Relaxed crystal structures

Ti2Si (P6222), relaxed in r2SCAN:
{"group": "P6_222", "cell": {"a": 4.96, "c": 13.127}, "sites": [["Ti", "6f", 0.5, 0, 0.1014], ["Ti", "6i", 0.1728, 0.3456, 0], ["Si", "3b", 0, 0, 0.5], ["Si", "3d", 0.5, 0, 0.5]]}

Ti2Si (Fddd), relaxed in r2SCAN:
{"group": "Fddd", "origin": 2, "cell": {"a": 4.983, "b": 8.561, "c": 17.477}, "sites": [["Ti", "16g", 0.125, 0.125, 0.0487], ["Ti", "16f", 0.125, 0.4501, 0.125], ["Si", "16g", 0.125, 0.125, 0.5012]]}

Ti2Si (P-62m), relaxed in r2SCAN:
{"group": "P-62m", "cell": {"a": 6.86, "c": 3.458}, "sites": [["Ti", "3f", 0.2586, 0, 0], ["Ti", "3g", 0.5969, 0, 0.5], ["Si", "2c", "1/3", "2/3", 0], ["Si", "1b", 0, 0, 0.5]]}

Ti2Si (Pnma), relaxed in r2SCAN:
{"group": "Pnma", "cell": {"a": 6.67, "b": 3.505, "c": 8.131}, "sites": [["Ti", "4c", 0.8703, 0.25, 0.0667], ["Ti", "4c", 0.9505, 0.25, 0.6673], ["Si", "4c", 0.2576, 0.25, 0.1353]]}
